Relaxed structures: Ag(111) on SrSnO3(001) (orthorhombic perovskite structure)

The metal film is strained to fit the substrate, and the learned potential PET-MAD placed it. DFT then relaxed the substrate's upper half and the film's two nearest planes, with the rest of the film rigid.

The interface (80 Ag, 72 O, 24 Sn and 24 Sr atoms), relaxed in r2SCAN+rVV10:
200
Lattice="5.7132 8.0662 0 -11.4264 8.0662 0 0 0 30.9375" pbc="T T F"
O -1.129 3.951 5.5
O -6.843 8.139 5.5
O -1.13 8.139 5.5
O 4.584 8.139 5.5
O -6.842 12.017 5.5
O -1.129 12.017 5.5
O -3.128 6.045 6.09
O 2.585 6.045 6.09
O -3.128 14.111 6.09
Sr -5.724 6.045 6.175
Sr -0.01 6.045 6.175
Sr -5.724 14.111 6.175
Sr 0.027 2.012 6.402
Sr -5.686 10.078 6.402
Sr 0.027 10.078 6.402
Sn -2.731 4.079 6.592
Sn -8.445 8.012 6.593
Sn -2.732 8.012 6.593
Sn 2.982 8.012 6.593
Sn -8.444 12.145 6.592
Sn -2.731 12.145 6.592
O -8.826 10.079 6.692
O -3.112 10.079 6.692
O 2.601 10.079 6.692
O -4.515 4.247 7.628
O 1.198 4.247 7.628
O -10.229 7.845 7.628
O -4.516 7.845 7.628
O 1.197 7.845 7.628
O -4.515 12.313 7.628
O -1.723 4.28 8.316
O -7.436 7.815 8.317
O -1.723 7.815 8.317
O 3.99 7.815 8.317
O -7.436 12.346 8.316
O -1.723 12.346 8.316
O -0.108 2.014 8.949
O -5.821 10.08 8.949
O -0.108 10.08 8.949
Sn -5.695 4.025 9.338
Sn 0.018 4.025 9.338
Sn -11.408 8.07 9.339
Sn -5.695 8.07 9.339
Sn 0.018 8.07 9.339
Sn -5.695 12.091 9.338
Sr -2.725 2.015 9.396
Sr -3.033 6.046 9.419
Sr 2.68 6.046 9.419
Sr -8.438 10.081 9.396
Sr -2.725 10.081 9.396
Sr -3.033 14.113 9.419
O -5.586 6.048 9.71
O 0.127 6.048 9.71
O -5.586 14.114 9.71
O -4.097 3.747 10.606
O 1.616 3.747 10.606
O -9.81 8.352 10.606
O -4.097 8.352 10.606
O 1.616 8.352 10.606
O -4.097 11.813 10.606
O -1.203 3.763 11.019
O -6.92 8.331 11.025
O -1.203 8.344 11.02
O 4.511 8.348 11.011
O -6.92 11.814 11.007
O -1.199 11.828 11.02
O -8.446 6.053 11.898
O -2.728 6.057 11.904
O 3.002 6.053 11.89
Sr 0.133 2.008 12.24
Sn -2.829 4.03 12.232
Sr -5.847 6.063 12.215
Sr -0.135 6.067 12.203
Sn -8.557 8.07 12.249
Sn -2.83 8.081 12.237
Sn 2.884 8.074 12.233
Sr -5.58 10.082 12.207
Sr 0.151 10.084 12.215
Sn -8.543 12.095 12.221
Sn -2.825 12.095 12.228
Sr -5.839 14.169 12.228
O -8.686 10.08 12.585
O -2.966 10.089 12.602
O 2.744 10.088 12.588
O -4.468 4.362 13.425
O 1.23 4.374 13.381
O -4.474 7.778 13.43
O 1.242 7.754 13.436
O -4.483 12.419 13.377
O -10.157 7.752 13.536
O -1.589 4.218 13.902
O -7.29 7.856 13.898
O -1.589 7.882 13.905
O 4.149 7.896 13.865
O -7.301 12.283 13.871
O -1.584 12.309 13.902
O 0.015 2.048 14.786
O -5.856 10.089 14.812
O -0.068 10.091 14.771
Sr -2.676 2.008 15.045
Sr -2.897 6.053 15.042
Sr 2.848 6.068 15.028
Sr -8.502 10.051 15.045
Sn -5.594 12.106 15.04
Sn -5.584 4.05 15.111
Sn 0.138 4.069 15.08
Sn -5.607 8.059 15.114
Sn 0.119 8.059 15.124
Sr -2.693 10.08 15.068
Sr -2.906 14.12 15.051
Sn -11.354 8.057 15.261
O -0.221 6.048 15.568
O -5.842 6.057 15.58
O -5.967 14.03 15.602
O 1.894 3.983 16.052
O -3.89 11.987 16.095
O -3.847 3.91 16.156
O -3.88 8.192 16.164
O 1.85 8.178 16.172
O -9.527 8.112 16.268
Ag -0.456 5.911 18.047
Ag -7.526 7.983 18.005
Ag 4.707 8.378 17.994
Ag -0.733 3.1 18.051
Ag -5.316 6.307 18.072
Ag -2.724 7.547 18.128
Ag -0.203 8.741 18.067
Ag -4.999 9.174 18.121
Ag 0.092 11.543 18.078
Ag -6.95 13.617 18.096
Ag 1.891 4.321 18.214
Ag -3.011 4.692 18.155
Ag 2.136 7.142 18.191
Ag -9.848 9.584 18.173
Ag 2.39 9.945 18.223
Ag -7.236 10.793 18.176
Ag -4.676 11.982 18.208
Ag -2.12 13.189 18.207
Ag -4.401 14.814 18.176
Ag -2.405 10.373 18.285
Ag -1.638 1.787 20.488
Ag 0.923 2.995 20.512
Ag -3.932 3.397 20.531
Ag -1.355 4.617 20.476
Ag -6.193 5.021 20.518
Ag 1.205 5.825 20.5
Ag -3.652 6.222 20.479
Ag -8.492 6.652 20.505
Ag 3.791 7.045 20.473
Ag -1.08 7.428 20.475
Ag -5.938 7.837 20.477
Ag -10.802 8.251 20.514
Ag 1.482 8.639 20.538
Ag -3.371 9.04 20.549
Ag -8.216 9.457 20.512
Ag -0.759 10.257 20.54
Ag -5.626 10.665 20.526
Ag -7.917 12.296 20.523
Ag -5.348 13.502 20.51
Ag -3.066 11.883 20.579
Ag -0.006 1.695 22.896
Ag -2.292 3.308 22.896
Ag 0.279 4.518 22.896
Ag -4.577 4.921 22.896
Ag 2.85 5.728 22.896
Ag -2.006 6.131 22.896
Ag -6.862 6.534 22.896
Ag 0.565 7.341 22.896
Ag -4.291 7.744 22.896
Ag -9.147 8.148 22.896
Ag 3.136 8.551 22.896
Ag -1.72 8.954 22.896
Ag -6.577 9.357 22.896
Ag 0.851 10.164 22.896
Ag -4.006 10.567 22.896
Ag -8.862 10.971 22.896
Ag -1.435 11.777 22.896
Ag -6.291 12.181 22.896
Ag -3.72 13.391 22.896
Ag -6.005 15.004 22.896
Ag -0.673 3.173 25.249
Ag 1.898 4.383 25.249
Ag -2.958 4.787 25.249
Ag -0.387 5.996 25.249
Ag -5.243 6.4 25.249
Ag 2.184 7.206 25.249
Ag -2.673 7.61 25.249
Ag -7.529 8.013 25.249
Ag 4.755 8.416 25.249
Ag -0.102 8.82 25.249
Ag -4.958 9.223 25.249
Ag -9.814 9.626 25.249
Ag 2.469 10.03 25.249
Ag -2.387 10.433 25.249
Ag -7.243 10.836 25.249
Ag 0.184 11.643 25.249
Ag -4.672 12.046 25.249
Ag -2.101 13.256 25.249
Ag -6.957 13.659 25.249
Ag -4.386 14.869 25.249

The substrate's slab alone (72 O, 24 Sn and 24 Sr atoms), relaxed in r2SCAN+rVV10:
120
Lattice="5.7132 8.0662 0 -11.4264 8.0662 0 0 0 30.9375" pbc="T T F"
O -1.129 3.951 5.5
O -6.843 8.139 5.5
O -1.13 8.139 5.5
O 4.584 8.139 5.5
O -6.842 12.017 5.5
O -1.129 12.017 5.5
O -3.128 6.045 6.09
O 2.585 6.045 6.09
O -3.128 14.111 6.09
Sr -5.724 6.045 6.175
Sr -0.01 6.045 6.175
Sr -5.724 14.111 6.175
Sr 0.027 2.012 6.402
Sr -5.686 10.078 6.402
Sr 0.027 10.078 6.402
Sn -2.731 4.079 6.592
Sn -8.445 8.012 6.593
Sn -2.732 8.012 6.593
Sn 2.982 8.012 6.593
Sn -8.444 12.145 6.592
Sn -2.731 12.145 6.592
O -8.826 10.079 6.692
O -3.112 10.079 6.692
O 2.601 10.079 6.692
O -4.515 4.247 7.628
O 1.198 4.247 7.628
O -10.229 7.845 7.628
O -4.516 7.845 7.628
O 1.197 7.845 7.628
O -4.515 12.313 7.628
O -1.723 4.28 8.316
O -7.436 7.815 8.317
O -1.723 7.815 8.317
O 3.99 7.815 8.317
O -7.436 12.346 8.316
O -1.723 12.346 8.316
O -0.108 2.014 8.949
O -5.821 10.08 8.949
O -0.108 10.08 8.949
Sn -5.695 4.025 9.338
Sn 0.018 4.025 9.338
Sn -11.408 8.07 9.339
Sn -5.695 8.07 9.339
Sn 0.018 8.07 9.339
Sn -5.695 12.091 9.338
Sr -2.725 2.015 9.396
Sr -3.033 6.046 9.419
Sr 2.68 6.046 9.419
Sr -8.438 10.081 9.396
Sr -2.725 10.081 9.396
Sr -3.033 14.113 9.419
O -5.586 6.048 9.71
O 0.127 6.048 9.71
O -5.586 14.114 9.71
O -4.097 3.747 10.606
O 1.616 3.747 10.606
O -9.81 8.352 10.606
O -4.097 8.352 10.606
O 1.616 8.352 10.606
O -4.097 11.813 10.606
O -1.222 3.758 11.027
O -6.935 8.336 11.027
O -1.222 8.336 11.027
O 4.492 8.336 11.027
O -6.935 11.824 11.027
O -1.222 11.824 11.027
O -8.451 6.048 11.883
O -2.738 6.048 11.883
O 2.975 6.048 11.883
Sr 0.136 2.015 12.21
Sr -5.893 6.048 12.175
Sr -0.18 6.048 12.175
Sr -5.578 10.081 12.21
Sr 0.135 10.081 12.21
Sr -5.893 14.114 12.175
Sn -2.842 4.027 12.265
Sn -8.555 8.069 12.265
Sn -2.842 8.069 12.265
Sn 2.871 8.069 12.265
Sn -8.555 12.094 12.265
Sn -2.842 12.094 12.265
O -8.683 10.081 12.651
O -2.97 10.081 12.651
O 2.744 10.081 12.651
O -4.584 4.28 13.284
O 1.129 4.28 13.284
O -10.297 7.816 13.284
O -4.584 7.816 13.284
O 1.129 7.816 13.284
O -4.584 12.347 13.284
O -1.668 4.252 13.982
O -7.382 7.844 13.982
O -1.669 7.844 13.982
O 4.044 7.844 13.982
O -7.382 12.319 13.982
O -1.669 12.319 13.982
O -0.261 2.015 14.905
O -5.974 10.081 14.905
O -0.261 10.081 14.905
Sn -5.594 4.082 15.008
Sn 0.12 4.082 15.008
Sn -11.307 8.014 15.008
Sn -5.594 8.014 15.008
Sn 0.119 8.014 15.008
Sn -5.594 12.149 15.008
Sr -2.833 2.015 15.199
Sr -8.546 10.081 15.199
Sr -2.833 10.081 15.199
Sr -2.871 6.048 15.44
Sr 2.842 6.048 15.44
Sr -2.871 14.114 15.44
O -5.987 6.048 15.517
O -0.273 6.048 15.517
O -5.987 14.114 15.517
O -3.993 3.952 16.102
O 1.72 3.952 16.102
O -9.706 8.144 16.102
O -3.993 8.144 16.102
O 1.72 8.144 16.102
O -3.993 12.018 16.102

The strained film alone (80 Ag atoms), relaxed in r2SCAN+rVV10:
80
Lattice="5.7132 8.0662 0 -11.4264 8.0662 0 0 0 30.9375" pbc="T T F"
Ag -0.719 3.094 18.296
Ag 1.852 4.303 18.296
Ag -3.004 4.707 18.296
Ag -0.433 5.917 18.296
Ag -5.289 6.32 18.296
Ag 2.138 7.127 18.296
Ag -2.718 7.53 18.296
Ag -7.575 7.933 18.296
Ag 4.709 8.337 18.296
Ag -0.147 8.74 18.296
Ag -5.004 9.143 18.296
Ag -9.86 9.546 18.296
Ag 2.424 9.95 18.296
Ag -2.433 10.353 18.296
Ag -7.289 10.756 18.296
Ag 0.138 11.563 18.296
Ag -4.718 11.966 18.296
Ag -2.147 13.176 18.296
Ag -7.003 13.58 18.296
Ag -4.432 14.79 18.296
Ag -1.657 1.771 20.681
Ag 0.914 2.981 20.681
Ag -3.942 3.384 20.681
Ag -1.371 4.594 20.681
Ag -6.228 4.997 20.681
Ag 1.2 5.804 20.681
Ag -3.657 6.207 20.681
Ag -8.513 6.61 20.681
Ag 3.771 7.014 20.681
Ag -1.086 7.417 20.681
Ag -5.942 7.82 20.681
Ag -10.798 8.224 20.681
Ag 1.485 8.627 20.681
Ag -3.371 9.03 20.681
Ag -8.227 9.434 20.681
Ag -0.8 10.24 20.681
Ag -5.656 10.643 20.681
Ag -3.085 11.853 20.681
Ag -7.941 12.257 20.681
Ag -5.371 13.467 20.681
Ag -0.015 1.668 23.053
Ag -2.3 3.281 23.053
Ag 0.271 4.491 23.053
Ag -4.586 4.894 23.053
Ag 2.842 5.701 23.053
Ag -2.015 6.104 23.053
Ag -6.871 6.507 23.053
Ag 0.556 7.314 23.053
Ag -4.3 7.717 23.053
Ag -9.156 8.121 23.053
Ag 3.127 8.524 23.053
Ag -1.729 8.927 23.053
Ag -6.585 9.331 23.053
Ag 0.842 10.137 23.053
Ag -4.014 10.54 23.053
Ag -8.87 10.944 23.053
Ag -1.443 11.751 23.053
Ag -6.3 12.154 23.053
Ag -3.728 13.364 23.053
Ag -6.014 14.977 23.053
Ag -0.681 3.146 25.405
Ag 1.89 4.356 25.405
Ag -2.967 4.76 25.405
Ag -0.396 5.97 25.405
Ag -5.252 6.373 25.405
Ag 2.175 7.18 25.405
Ag -2.681 7.583 25.405
Ag -7.537 7.986 25.405
Ag 4.746 8.389 25.405
Ag -0.11 8.793 25.405
Ag -4.966 9.196 25.405
Ag -9.823 9.599 25.405
Ag 2.461 10.003 25.405
Ag -2.395 10.406 25.405
Ag -7.252 10.809 25.405
Ag 0.175 11.616 25.405
Ag -4.681 12.019 25.405
Ag -2.11 13.229 25.405
Ag -6.966 13.633 25.405
Ag -4.395 14.842 25.405
